Relaxed point defects in GaAlP2 (I-42d)

Each is one defect in a periodic cell, named by the atoms that it adds and removes. Nearby atoms may have rearranged, and its site needn't be the most stable one. Unless it was free, the lattice is the bulk crystal's, which may come from another functional.

One P vacancy (Al12Ga12P23, charge +3), relaxed in r2SCAN:
47
Lattice="2.7327 -8.1982 -5.4672 2.7327 8.1982 -5.4672 8.1982 -2.7327 5.4672" pbc="T T T"
Ga 5.479 -2.749 -8.256
Al 8.497 -0.309 -7.887
Ga 5.176 3.031 -7.899
P 4.07 -4.081 -6.86
P 6.785 -1.399 -6.816
P 4.079 1.341 -6.821
Al 5.777 -5.158 -5.771
Ga 2.762 -2.679 -5.48
Ga 8.222 -2.739 -5.448
Al 5.478 0.021 -5.444
Al 10.93 -0.015 -5.435
Ga 8.187 2.711 -5.428
Al 5.441 5.454 -5.439
P 12.275 -4.109 -4.088
P 9.554 -1.356 -4.095
P 4.103 -1.349 -4.107
P 6.84 1.36 -4.09
P 4.095 4.072 -4.107
P 6.846 -4.086 -4.044
Ga 2.724 0.02 -2.785
Al 5.483 2.726 -2.751
Al 10.9 2.726 -2.762
Ga 8.185 5.424 -2.765
Ga 8.244 -5.485 -2.743
Al 5.452 -2.688 -2.737
Al 10.898 -2.723 -2.749
Ga 8.194 0.001 -2.727
P 9.54 -9.537 -1.4
P 9.564 -4.102 -1.374
P 1.403 -1.383 -1.404
P 6.832 -1.36 -1.369
P 4.11 1.329 -1.386
P 9.562 1.366 -1.378
P 6.823 4.098 -1.367
P 6.859 -6.802 -1.343
P 4.134 -4.081 -1.339
Ga 10.64 5.17 -0.313
Al 8.193 -2.735 -0.026
Ga 5.504 0.01 -0.006
Ga 10.895 0.01 0.004
Al 8.178 2.707 -0.022
P 9.581 -6.804 1.324
P 6.833 -4.099 1.344
P 4.111 -1.367 1.325
P 9.558 -1.377 1.344
P 6.836 1.354 1.366
Al 8.216 -0.018 2.691

One P vacancy (Al12Ga12P23, charge -3), loosely relaxed in r2SCAN:
47
Lattice="2.7327 -8.1982 -5.4672 2.7327 8.1982 -5.4672 8.1982 -2.7327 5.4672" pbc="T T T"
Ga 5.769 2.398 -8.182
Ga 5.428 -2.764 -8.13
P 6.82 -1.218 -7.006
P 4.039 1.36 -6.806
P 4.169 -4.242 -6.71
Ga 8.145 -2.613 -5.573
Al 5.445 -0.021 -5.517
Ga 2.76 -2.825 -5.434
Ga 2.985 -8.142 -5.177
Al 5.529 -5.718 -5.237
P 6.873 -4.042 -4.155
P 6.835 1.374 -4.15
P 12.256 -4.158 -4.079
P 4.123 -1.393 -4.097
P 9.572 -1.352 -4.136
P 4.081 4.111 -4.11
Al 4.934 -7.525 -3.339
Ga 8.191 -0.003 -2.769
Al 5.468 2.737 -2.779
Ga 8.187 -5.45 -2.746
Al 5.484 -2.768 -2.728
Al 10.924 -2.754 -2.738
Ga 2.749 -0.035 -2.71
P 6.747 -6.839 -1.5
P 1.353 -1.405 -1.385
P 6.863 -1.391 -1.368
P 4.157 1.358 -1.404
P 9.536 1.373 -1.378
P 6.81 4.124 -1.392
P 9.61 -9.614 -1.276
P 4.107 -4.067 -1.325
P 9.591 -4.137 -1.337
Al 8.182 -8.155 -0.075
Ga 5.522 -5.449 -0.049
Al 8.219 -2.76 0.017
Al 2.754 -2.685 0.006
Ga 5.45 -0.046 -0.001
Ga 10.896 -0.005 0.008
Al 8.164 2.741 0.003
P 9.648 -6.969 1.401
P 6.84 -4.101 1.394
P 9.556 -1.375 1.404
P 3.959 -1.204 1.401
P 6.841 1.329 1.378
Al 8.262 -5.529 2.714
Ga 5.431 -2.63 2.736
Al 8.192 -0.031 2.81

One P vacancy (Al12Ga12P23, charge +1), loosely relaxed in r2SCAN:
47
Lattice="2.7327 -8.1982 -5.4672 2.7327 8.1982 -5.4672 8.1982 -2.7327 5.4672" pbc="T T T"
Ga 5.483 -2.767 -8.185
Ga 5.436 2.764 -8.194
P 6.815 -1.345 -6.859
P 4.114 1.347 -6.863
P 4.09 -4.126 -6.806
Ga 8.191 -2.728 -5.494
Al 5.465 0.002 -5.466
Al 10.894 -0.01 -5.484
Ga 2.751 2.74 -5.485
Ga 8.194 2.727 -5.457
Al 5.474 5.447 -5.468
Al 5.452 -5.493 -5.435
P 6.816 -4.103 -4.095
P 12.316 -4.103 -4.07
P 4.098 -1.371 -4.113
P 9.543 -1.369 -4.104
P 6.817 1.371 -4.089
P 4.108 4.088 -4.101
Al 5.449 -8.186 -2.774
Ga 2.753 0.008 -2.754
Ga 8.204 -5.461 -2.745
Al 5.47 -2.719 -2.742
Al 10.913 -2.735 -2.745
Ga 8.193 0.007 -2.74
Al 5.456 2.737 -2.715
Al 10.927 2.739 -2.721
Ga 8.202 5.46 -2.721
P 9.582 -9.542 -1.358
P 6.809 -6.822 -1.399
P 4.117 -4.108 -1.387
P 9.559 -4.1 -1.375
P 1.408 -1.36 -1.37
P 6.84 -1.364 -1.373
P 9.572 1.363 -1.371
P 6.835 4.102 -1.361
P 4.083 1.353 -1.338
Ga 10.926 -5.454 -0.018
Al 8.207 -2.726 -0.011
Ga 5.494 0.002 -0.01
Al 8.215 2.736 -0.014
Ga 10.899 5.409 -0.041
P 9.562 -6.837 1.331
P 4.102 -1.348 1.34
P 6.838 -4.094 1.357
P 9.585 -1.367 1.352
P 6.847 1.375 1.363
Al 8.215 0.002 2.71

One P vacancy (Al12Ga12P23, charge -1), loosely relaxed in r2SCAN:
47
Lattice="2.7327 -8.1982 -5.4672 2.7327 8.1982 -5.4672 8.1982 -2.7327 5.4672" pbc="T T T"
Ga 5.454 -2.674 -8.238
Al 7.952 0.289 -8.093
Ga 5.855 2.367 -8.106
P 4.071 -4.099 -6.907
P 6.806 -1.362 -6.81
P 4.104 1.338 -6.8
Ga 3.122 -7.791 -5.602
Al 5.138 -5.775 -5.579
Ga 8.099 -2.818 -5.451
Ga 2.753 2.741 -5.467
Al 5.434 -0.035 -5.434
Al 10.94 -0.038 -5.432
P 6.643 -4.284 -4.157
P 12.472 -3.898 -4.182
P 4.088 -1.445 -4.124
P 9.515 -1.427 -4.088
P 6.82 1.36 -4.083
P 4.106 4.13 -4.1
Ga 8.163 -5.478 -2.768
Ga 2.752 -0.052 -2.798
Al 5.441 -2.808 -2.736
Al 10.969 -2.75 -2.742
Ga 8.184 -0.015 -2.717
Al 5.453 2.746 -2.737
P 9.546 -9.511 -1.418
P 9.556 -4.128 -1.388
P 1.397 -1.372 -1.411
P 6.802 -1.394 -1.374
P 4.07 1.344 -1.418
P 9.575 1.367 -1.368
P 6.821 4.122 -1.374
P 6.853 -6.803 -1.298
P 4.112 -4.094 -1.284
Ga 10.893 -5.552 -0.016
Al 2.737 -2.675 0.012
Al 8.198 -2.744 -0.014
Ga 5.438 0.024 -0.022
Al 8.303 2.855 -0.019
Ga 5.498 -5.427 0.062
P 9.565 -1.368 1.346
P 6.856 1.441 1.283
P 9.709 -7.016 1.438
P 6.859 -4.084 1.424
P 3.965 -1.179 1.413
Al 8.282 -5.538 2.732
Ga 5.399 -2.645 2.728
Al 8.155 0.036 2.656

One P vacancy (Al12Ga12P23, charge -2, atomic moments summing to 0.4 μB), loosely relaxed in r2SCAN:
47
Lattice="2.7327 -8.1982 -5.4672 2.7327 8.1982 -5.4672 8.1982 -2.7327 5.4672" pbc="T T T"
Ga 5.436 -2.712 -8.188
Ga 5.811 2.335 -8.141
P 6.827 -1.272 -6.912
P 4.131 -4.192 -6.796
P 4.063 1.343 -6.793
Ga 3.07 -7.842 -5.453
Ga 8.119 -2.721 -5.505
Al 5.437 -0.028 -5.471
Al 5.282 -5.848 -5.363
P 6.739 -4.186 -4.166
P 12.394 -3.989 -4.146
P 4.11 -1.435 -4.117
P 9.543 -1.391 -4.107
P 6.824 1.365 -4.11
P 4.09 4.122 -4.103
Al 5.171 -7.725 -2.876
Ga 8.174 -5.455 -2.761
Ga 2.755 -0.053 -2.769
Al 5.453 2.74 -2.751
Al 5.463 -2.801 -2.733
Al 10.951 -2.755 -2.739
Ga 8.19 -0.008 -2.738
P 9.541 -9.546 -1.396
P 6.819 -6.801 -1.361
P 9.577 -4.137 -1.367
P 1.368 -1.375 -1.406
P 6.832 -1.398 -1.372
P 4.101 1.342 -1.411
P 9.559 1.375 -1.373
P 6.813 4.122 -1.382
P 4.094 -4.092 -1.315
Al 8.199 -8.203 -0.013
Ga 10.927 -5.57 0.002
Ga 5.496 -5.423 0.02
Al 8.212 -2.754 -0.002
Al 2.726 -2.68 -0.007
Ga 5.45 -0.004 -0.021
Ga 10.918 0.004 0.007
Al 8.251 2.819 -0.005
P 6.853 1.403 1.321
P 9.683 -7.003 1.424
P 6.848 -4.088 1.411
P 9.557 -1.372 1.375
P 3.961 -1.196 1.387
Al 8.274 -5.535 2.721
Ga 5.39 -2.641 2.715
Al 8.171 0.017 2.724

One Ga vacancy (Al12Ga11P24, charge -3), relaxed in r2SCAN:
47
Lattice="2.7327 -8.1982 -5.4672 2.7327 8.1982 -5.4672 8.1982 -2.7327 5.4672" pbc="T T T"
Ga 5.371 -2.704 -8.241
P 6.84 -1.369 -6.873
P 4.101 1.365 -6.852
P 4.104 -4.141 -6.82
Ga 2.736 -2.769 -5.467
Ga 8.206 -2.714 -5.48
Al 5.482 -0.005 -5.503
Ga 2.734 2.721 -5.461
Al 5.413 -5.531 -5.393
P 4.024 -6.911 -4.17
P 12.365 -4.037 -4.169
P 6.843 -4.097 -4.112
P 4.118 -1.363 -4.122
P 9.597 -1.362 -4.105
P 6.838 1.364 -4.095
P 4.095 4.113 -4.101
Al 5.424 -8.125 -2.798
Ga 2.819 -5.509 -2.787
Al 10.983 -2.807 -2.787
Ga 8.2 -5.477 -2.729
Al 5.464 -2.746 -2.74
Ga 2.683 -0.088 -2.685
Ga 8.229 -0.007 -2.727
Al 5.454 2.742 -2.729
P 6.831 -6.841 -1.351
P 9.565 -4.094 -1.353
P 6.829 -1.369 -1.358
P 4.081 1.366 -1.372
P 9.577 1.383 -1.363
P 6.842 4.105 -1.373
P 9.633 -9.633 -1.304
P 4.105 -4.092 -1.343
P 1.293 -1.314 -1.305
Al 8.263 -8.246 -0.082
Al 2.675 -2.687 -0.076
Ga 5.491 -5.45 0.006
Al 8.195 -2.744 0.028
Ga 5.433 0.001 0.014
Al 8.245 2.788 0.057
P 6.836 1.37 1.346
P 9.563 -6.868 1.366
P 6.829 -4.094 1.409
P 4.057 -1.377 1.356
P 9.559 -1.373 1.393
Al 8.286 -5.435 2.766
Ga 5.496 -2.633 2.775
Al 8.12 -0.043 2.785

One Ga vacancy (Al12Ga11P24, charge -2, atomic moments summing to 0.5 μB), relaxed in r2SCAN:
47
Lattice="2.7327 -8.1982 -5.4672 2.7327 8.1982 -5.4672 8.1982 -2.7327 5.4672" pbc="T T T"
Ga 5.368 -2.701 -8.219
P 6.839 -1.369 -6.861
P 4.102 1.36 -6.854
P 4.105 -4.14 -6.803
Ga 2.734 -2.758 -5.468
Ga 8.199 -2.718 -5.473
Al 5.48 -0.003 -5.501
Ga 2.749 2.732 -5.482
Al 5.407 5.509 -5.463
Al 5.422 -5.524 -5.379
P 4.031 -6.91 -4.165
P 12.371 -4.047 -4.168
P 6.845 -4.099 -4.098
P 4.118 -1.367 -4.115
P 9.592 -1.378 -4.09
P 6.834 1.362 -4.095
P 4.078 4.111 -4.079
Al 5.421 -8.119 -2.773
Ga 2.812 -5.517 -2.773
Al 10.987 -2.816 -2.781
Ga 8.202 -5.477 -2.719
Al 5.465 -2.745 -2.732
Ga 2.728 -0.007 -2.736
Ga 8.221 -0.008 -2.729
Al 5.462 2.744 -2.728
P 9.619 -9.63 -1.371
P 9.566 -4.098 -1.351
P 6.826 -1.365 -1.357
P 1.349 -1.343 -1.407
P 4.093 1.378 -1.36
P 9.561 1.38 -1.359
P 6.838 4.101 -1.362
P 6.851 -6.857 -1.341
P 4.077 -4.074 -1.348
Al 8.268 -8.261 -0.019
Ga 5.469 -5.464 -0.008
Al 8.195 -2.741 0.011
Ga 5.444 0.001 0.015
Al 8.238 2.784 0.068
P 9.581 -6.858 1.381
P 6.812 -4.1 1.374
P 4.061 -1.354 1.376
P 9.567 -1.355 1.36
P 6.829 1.367 1.359
Al 8.21 -5.46 2.73
Ga 5.468 -2.687 2.745
Al 8.168 -0.022 2.757

One Al vacancy (Al11Ga12P24, charge -3), relaxed in r2SCAN:
47
Lattice="2.7327 -8.1982 -5.4672 2.7327 8.1982 -5.4672 8.1982 -2.7327 5.4672" pbc="T T T"
Ga 5.461 -0.005 -10.905
Ga 5.561 -2.699 -8.165
Al 8.145 -0.075 -8.158
Ga 5.38 2.69 -8.147
P 4.103 -4.084 -6.833
P 6.753 -1.293 -6.767
P 4.176 1.279 -6.761
Ga 2.795 2.68 -5.553
Al 5.464 -5.472 -5.473
Ga 8.146 -2.675 -5.549
Al 10.901 -0.002 -5.461
Al 5.466 5.43 -5.471
Ga 2.784 -2.68 -5.395
Ga 8.135 2.682 -5.391
P 4.184 -1.292 -4.174
P 6.743 1.277 -4.186
P 4.098 -6.827 -4.079
P 6.826 -4.087 -4.11
P 12.293 -4.1 -4.062
P 9.533 -1.372 -4.106
P 4.1 4.065 -4.107
Al 5.389 -2.704 -2.781
Ga 2.787 -0.077 -2.784
Ga 8.151 0.081 -2.795
Al 5.542 2.686 -2.798
Ga 8.18 -5.449 -2.723
Al 10.968 -2.644 -2.699
Al 10.929 2.727 -2.734
Ga 8.192 5.453 -2.736
P 9.567 -9.557 -1.366
P 6.805 -6.836 -1.369
P 4.107 -4.124 -1.367
P 9.588 -4.091 -1.377
P 6.835 -1.371 -1.4
P 4.104 1.372 -1.39
P 9.566 1.371 -1.358
P 6.829 4.09 -1.354
P 1.359 -1.366 -1.35
Al 8.214 -2.718 -0.022
Ga 5.472 -0.004 -0.032
Al 8.219 2.747 0
P 9.553 -6.832 1.349
P 6.849 -4.083 1.356
P 4.104 -1.363 1.352
P 9.589 -1.366 1.362
P 6.833 1.374 1.369
Al 8.225 0.001 2.727

One Al vacancy (Al11Ga12P24, charge -2, atomic moments summing to 0.5 μB), relaxed in r2SCAN:
47
Lattice="2.7327 -8.1982 -5.4672 2.7327 8.1982 -5.4672 8.1982 -2.7327 5.4672" pbc="T T T"
Ga 5.466 -0.005 -10.922
Ga 5.48 -2.731 -8.195
Al 8.182 0.009 -8.2
Ga 5.416 2.718 -8.169
P 6.813 -1.345 -6.866
P 4.084 -4.084 -6.824
P 4.167 1.289 -6.824
Al 5.474 -5.463 -5.49
Ga 8.151 -2.69 -5.465
Al 10.911 0.002 -5.462
Ga 2.801 2.67 -5.499
Al 5.465 5.439 -5.469
Ga 2.776 -2.676 -5.383
Ga 8.14 2.688 -5.383
P 4.19 -1.291 -4.181
P 6.751 1.263 -4.196
P 4.094 -6.807 -4.105
P 6.81 -4.089 -4.091
P 12.282 -4.102 -4.092
P 9.54 -1.353 -4.09
P 4.116 4.071 -4.089
Al 5.382 -2.693 -2.767
Ga 2.79 -0.08 -2.782
Ga 8.148 0.081 -2.774
Al 5.539 2.665 -2.791
Ga 8.191 -5.446 -2.719
Al 10.946 -2.689 -2.72
Al 10.929 2.727 -2.725
Ga 8.197 5.456 -2.728
P 9.566 -9.556 -1.364
P 6.817 -6.818 -1.357
P 4.108 -4.119 -1.353
P 9.582 -4.093 -1.365
P 1.366 -1.369 -1.352
P 6.828 -1.367 -1.389
P 4.104 1.364 -1.389
P 6.807 4.102 -1.363
P 9.579 1.352 -1.349
Al 8.205 -2.718 -0.017
Ga 5.47 0 -0.023
Al 8.203 2.733 -0.007
P 9.55 -6.831 1.359
P 6.846 -4.086 1.366
P 4.103 -1.365 1.365
P 9.588 -1.377 1.368
P 6.829 1.372 1.374
Al 8.22 -0.002 2.725

One interstitial P atom (Al12Ga12P25, charge +1), relaxed in r2SCAN:
49
Lattice="2.7327 -8.1982 -5.4672 2.7327 8.1982 -5.4672 8.1982 -2.7327 5.4672" pbc="T T T"
Ga 5.458 -2.712 -8.212
Ga 5.396 2.803 -8.157
Al 8.192 0.025 -8.067
P 4.078 -4.068 -6.857
P 6.808 -1.37 -6.805
P 4.085 1.374 -6.824
Ga 8.216 -2.694 -5.452
Ga 13.611 -2.736 -5.479
Al 5.451 0.02 -5.457
Al 5.427 5.436 -5.483
Al 5.453 -5.293 -5.438
Ga 8.183 2.752 -5.449
P 4.006 -6.813 -4.101
P 12.284 -4.086 -4.09
P 6.852 -4.037 -4.077
P 4.082 -1.367 -4.129
P 9.579 -1.342 -4.098
P 6.829 1.375 -4.086
P 4.073 4.089 -4.089
Ga 2.671 -0.029 -2.816
Ga 8.168 -5.47 -2.745
Al 5.428 -2.715 -2.743
Al 10.919 -2.724 -2.73
Ga 8.226 0.024 -2.745
Al 10.923 2.747 -2.719
Al 5.517 2.799 -2.748
P 4.052 1.341 -1.464
P 9.563 -9.532 -1.362
P 4.093 -4.088 -1.361
P 9.554 -4.105 -1.385
P 6.873 -1.4 -1.418
P 1.354 -1.347 -1.36
P 9.559 1.378 -1.358
P 6.843 -6.803 -1.323
P 6.846 4.128 -1.34
Al 8.209 -8.178 0.016
Ga 10.908 -5.452 -0.02
Al 8.2 -2.76 -0.018
Ga 5.682 -0.035 0.005
Ga 10.91 0 -0.002
Al 8.217 2.748 0.006
P 3.317 0.582 0.531
P 9.529 -1.364 1.335
P 9.553 -6.794 1.374
P 6.835 -4.101 1.373
P 4.096 -1.453 1.373
P 6.866 1.4 1.391
Al 8.21 -0.008 2.734
Ga 5.54 -2.758 2.782

One interstitial P atom (Al12Ga12P25, charge +3), relaxed in r2SCAN:
49
Lattice="2.7327 -8.1982 -5.4672 2.7327 8.1982 -5.4672 8.1982 -2.7327 5.4672" pbc="T T T"
Ga 5.468 -2.719 -8.195
Al 8.177 -0.004 -8.2
P 4.132 1.347 -6.866
P 4.12 -4.074 -6.815
P 6.825 -1.37 -6.837
Ga 2.749 -8.179 -5.45
Al 5.451 -5.454 -5.45
Ga 8.188 -2.715 -5.496
Al 5.471 -0.014 -5.491
Ga 2.915 2.736 -5.473
Ga 2.729 -2.755 -5.45
P 4.113 -6.83 -4.101
P 6.849 -4.08 -4.111
P 12.329 -4.067 -4.076
P 4.102 -1.361 -4.109
P 9.581 -1.391 -4.137
P 6.808 1.383 -4.141
P 4.122 4.132 -4.076
Ga 8.196 0 -2.921
Al 5.407 -2.788 -2.777
Ga 2.76 -5.473 -2.748
Ga 8.111 -5.396 -2.66
Al 10.931 -2.722 -2.743
Ga 2.801 -0.077 -2.665
Al 5.487 2.742 -2.746
P 6.836 -6.857 -1.374
P 4.098 -4.106 -1.36
P 9.602 -4.122 -1.38
P 4.075 1.417 -1.396
P 6.816 4.127 -1.385
P 9.555 -9.59 -1.348
P 1.358 -1.365 -1.348
P 6.863 -1.345 -1.347
P 9.534 1.339 -1.346
Al 8.211 -8.196 -0.005
Ga 5.468 -5.484 -0.036
Al 8.191 -2.891 0.003
Al 2.744 -2.737 -0.011
Ga 5.286 -0.012 -0.01
P 8.197 0.007 0.011
Al 8.213 2.892 -0.003
P 9.534 -1.351 1.328
P 6.86 1.342 1.323
P 9.572 -6.85 1.38
P 6.79 -4.14 1.385
P 4.073 -1.391 1.393
Al 8.261 -5.423 2.678
Ga 5.471 -2.727 2.736
Al 8.202 -0.003 2.876

One interstitial P atom (Al12Ga12P25, charge -1), loosely relaxed in r2SCAN:
49
Lattice="2.7327 -8.1982 -5.4672 2.7327 8.1982 -5.4672 8.1982 -2.7327 5.4672" pbc="T T T"
P 6.05 1.017 -8.741
Ga 5.515 -2.704 -8.225
Ga 5.305 2.985 -8.015
P 4.128 -4.046 -6.871
P 6.916 -1.413 -6.817
P 4.012 1.436 -6.722
Al 5.69 -5.29 -5.651
Ga 8.288 -2.752 -5.48
Ga 2.779 -2.68 -5.488
Al 5.522 0.032 -5.547
P 4.855 -7.204 -4.831
P 6.919 1.362 -4.177
P 12.289 -4.17 -4.149
P 6.916 -4.049 -4.093
P 9.636 -1.366 -4.119
P 4.152 -1.327 -4.133
P 4.125 4.099 -4.113
Al 5.471 -8.19 -2.761
Al 5.508 -2.69 -2.765
Al 11.032 -2.706 -2.761
Ga 8.243 -0.013 -2.767
Al 5.577 2.74 -2.831
Ga 8.238 -5.467 -2.75
Ga 2.766 0.002 -2.729
P 4.241 1.392 -1.485
P 6.862 -6.825 -1.412
P 9.612 -4.07 -1.405
P 1.391 -1.445 -1.435
P 6.866 -1.35 -1.374
P 9.578 1.354 -1.386
P 6.9 4.07 -1.388
P 9.606 -9.58 -1.349
P 4.155 -4.006 -1.343
Ga 5.523 -5.456 -0.059
Al 8.226 -8.197 -0.032
Al 2.765 -2.697 0.022
Al 8.235 -2.73 -0.021
Ga 0.031 -0.048 -0.034
Ga 5.451 -0.015 0.006
Al 8.194 2.667 -0.012
Ga 10.863 0.015 0.078
P 9.567 -6.78 1.3
P 6.884 -4.119 1.336
P 4.162 -1.412 1.427
P 9.542 -1.375 1.419
P 6.835 1.331 1.367
Al 8.214 -5.499 2.685
Ga 5.552 -2.773 2.713
Al 8.206 -0.002 2.764

One interstitial P atom (Al12Ga12P25, charge -3), loosely relaxed in r2SCAN:
49
Lattice="2.7327 -8.1982 -5.4672 2.7327 8.1982 -5.4672 8.1982 -2.7327 5.4672" pbc="T T T"
Ga 5.459 -2.745 -8.254
Ga 5.405 2.72 -8.228
P 4.106 -4.103 -6.888
P 6.824 -1.365 -6.872
P 4.019 1.36 -6.867
Al 5.458 -5.513 -5.531
Ga 8.197 -2.776 -5.518
Al 5.434 0.017 -5.514
Al 5.47 5.403 -5.413
P 12.255 -4.166 -4.168
P 6.757 -4.099 -4.168
P 4.113 -1.428 -4.187
P 9.555 -1.375 -4.171
P 4.071 -6.855 -4.13
P 6.782 1.395 -4.134
P 4.065 4.034 -4.106
P 9.377 -6.559 -3.726
Al 5.394 -2.787 -2.858
Al 5.476 -8.199 -2.764
Al 10.898 -2.767 -2.797
Ga 8.186 0.029 -2.776
Al 5.424 2.694 -2.711
Ga 8.204 5.417 -2.711
Ga 8.01 -5.236 -2.559
Ga 3.002 -0.223 -2.511
P 9.68 1.526 -1.66
P 6.732 -1.436 -1.561
P 9.591 -9.562 -1.412
P 4.052 -4.112 -1.408
P 6.748 -6.797 -1.323
P 9.491 -3.926 -1.292
P 1.41 -1.463 -1.318
P 6.855 4.002 -1.346
P 4.229 1.296 -1.239
Al 8.197 -8.197 -0.066
Ga 10.909 -5.427 -0.131
Ga 5.429 -5.403 0.024
Ga 10.723 -0.055 0.042
Al 8.165 2.452 0.023
Ga 10.915 5.416 -0.048
Al 8.285 -2.363 0.085
Ga 5.731 0.063 0.146
P 8.303 0.045 0.291
P 9.601 -6.813 1.252
P 6.875 -3.949 1.257
P 4.143 -1.378 1.374
P 9.878 -1.635 1.755
Al 8.282 -5.337 2.53
Al 8.259 -0.018 2.615

One interstitial P atom (Al12Ga12P25, charge +2, atomic moments summing to 0.5 μB), loosely relaxed in r2SCAN:
49
Lattice="2.7327 -8.1982 -5.4672 2.7327 8.1982 -5.4672 8.1982 -2.7327 5.4672" pbc="T T T"
Ga 5.463 -2.707 -8.208
Ga 5.378 2.839 -8.112
Al 8.198 0.017 -8.037
P 4.076 -4.053 -6.856
P 6.809 -1.376 -6.799
P 4.092 1.374 -6.821
Al 5.464 -5.286 -5.465
Al 5.458 0.021 -5.453
Al 5.428 5.429 -5.481
Ga 8.219 -2.694 -5.444
Al 10.932 0.017 -5.444
Ga 8.185 2.743 -5.447
P 4.053 -6.803 -4.098
P 6.856 -4.052 -4.077
P 12.283 -4.086 -4.082
P 4.092 -1.365 -4.12
P 9.578 -1.346 -4.09
P 6.834 1.37 -4.081
P 4.075 4.097 -4.085
Ga 2.679 -0.027 -2.825
Al 5.545 2.823 -2.774
Ga 8.19 -5.448 -2.73
Al 5.44 -2.715 -2.744
Al 10.922 -2.719 -2.726
Ga 8.224 0.016 -2.737
Al 10.907 2.73 -2.732
Ga 8.306 5.423 -2.649
P 9.573 -9.513 -1.357
P 9.558 -4.093 -1.374
P 1.348 -1.358 -1.372
P 6.87 -1.395 -1.408
P 4.082 1.369 -1.415
P 9.559 1.372 -1.359
P 6.853 -6.794 -1.331
P 4.111 -4.08 -1.349
P 6.849 4.134 -1.335
Ga 10.912 -5.441 -0.012
Al 8.207 -2.744 -0.008
Ga 5.673 -0.004 -0.01
Ga 10.917 0.007 -0.005
Al 8.222 2.745 0.003
Ga 10.856 5.447 -0.019
P 3.061 0.339 0.333
P 9.544 -1.351 1.345
P 9.561 -6.8 1.367
P 6.833 -4.094 1.365
P 4.11 -1.403 1.382
P 6.856 1.408 1.392
Al 8.215 0.007 2.729

One interstitial Ga atom (Al12Ga13P24, charge +3), loosely relaxed in r2SCAN:
49
Lattice="2.7327 -8.1982 -5.4672 2.7327 8.1982 -5.4672 8.1982 -2.7327 5.4672" pbc="T T T"
Ga 5.487 -2.703 -8.172
Al 8.192 0.014 -8.189
P 4.141 -4.064 -6.8
P 6.845 -1.349 -6.818
P 4.142 1.371 -6.845
Ga 8.208 -2.701 -5.478
Al 5.488 0.009 -5.474
Ga 2.917 2.751 -5.451
Ga 2.749 -8.16 -5.434
Al 5.464 -5.455 -5.436
Ga 2.752 -2.744 -5.442
P 4.117 -6.817 -4.083
P 6.866 -4.083 -4.107
P 12.342 -4.058 -4.055
P 9.599 -1.377 -4.113
P 4.117 -1.349 -4.104
P 6.823 1.405 -4.116
P 4.131 4.143 -4.058
Ga 8.217 0.019 -2.895
Al 5.421 -2.793 -2.789
Ga 2.767 -5.45 -2.731
Al 10.952 -2.709 -2.722
Al 5.492 2.757 -2.726
Ga 8.124 -5.38 -2.633
Ga 2.817 -0.085 -2.641
P 6.844 -6.839 -1.353
P 9.616 -4.108 -1.362
P 6.84 -1.358 -1.357
P 4.091 1.411 -1.373
P 6.832 4.14 -1.372
P 9.563 -9.573 -1.336
P 4.113 -4.088 -1.346
P 1.362 -1.352 -1.328
P 9.58 1.396 -1.347
Al 8.222 -8.182 0.01
Ga 5.481 -5.461 -0.012
Al 8.208 -2.855 0.018
Al 2.754 -2.724 0.009
Ga 5.329 0.012 0.019
Ga 8.231 0.012 -0.012
Al 8.221 2.899 0.018
P 9.587 -6.832 1.383
P 6.812 -4.114 1.4
P 4.091 -1.369 1.403
P 9.575 -1.344 1.378
P 6.868 1.372 1.364
Al 8.282 -5.405 2.683
Ga 5.48 -2.709 2.747
Al 8.217 0.013 2.881

One interstitial Ga atom (Al12Ga13P24, charge +1), relaxed in r2SCAN:
49
Lattice="2.7327 -8.1982 -5.4672 2.7327 8.1982 -5.4672 8.1982 -2.7327 5.4672" pbc="T T T"
Ga 5.597 -2.562 -8.047
P 4.225 1.29 -6.934
P 4.123 -4.073 -6.814
P 6.96 -1.25 -6.761
Ga 2.84 2.589 -5.652
Al 5.504 -5.455 -5.483
Ga 2.734 -2.701 -5.471
Ga 8.233 -2.71 -5.436
Al 5.508 0.022 -5.43
P 4.129 -6.819 -4.133
P 6.844 -4.074 -4.11
P 12.309 -4.087 -4.131
P 4.122 -1.36 -4.114
P 9.59 -1.34 -4.087
P 6.847 1.411 -4.092
P 4.092 4.123 -4.126
Al 5.53 -8.137 -2.764
Ga 2.791 -5.437 -2.787
Al 10.939 -2.74 -2.761
Ga 2.75 -0.009 -2.755
Ga 8.178 -0.001 -2.752
Ga 8.202 -5.431 -2.74
Al 5.474 -2.725 -2.742
Al 5.445 2.741 -2.75
P 6.867 -6.794 -1.366
P 4.107 -4.089 -1.378
P 9.58 -4.079 -1.382
P 1.371 -1.354 -1.393
P 6.828 -1.354 -1.376
P 4.094 1.374 -1.4
P 9.562 1.365 -1.414
P 6.779 4.156 -1.421
P 9.525 -9.601 -1.34
Al 8.105 2.786 -0.104
Al 8.204 -8.177 0.001
Ga 5.476 -5.446 -0.017
Al 2.741 -2.71 -0.037
Al 8.189 -2.733 -0.03
Ga 0.03 0.007 -0.016
Ga 5.442 0.003 -0.034
P 4.097 -1.355 1.343
P 9.578 -1.384 1.342
P 9.583 -6.821 1.355
P 6.832 -4.088 1.355
P 6.797 1.364 1.352
Ga 9.67 1.392 1.352
Al 8.211 -5.449 2.705
Ga 5.457 -2.721 2.691
Al 8.13 -0.056 2.783
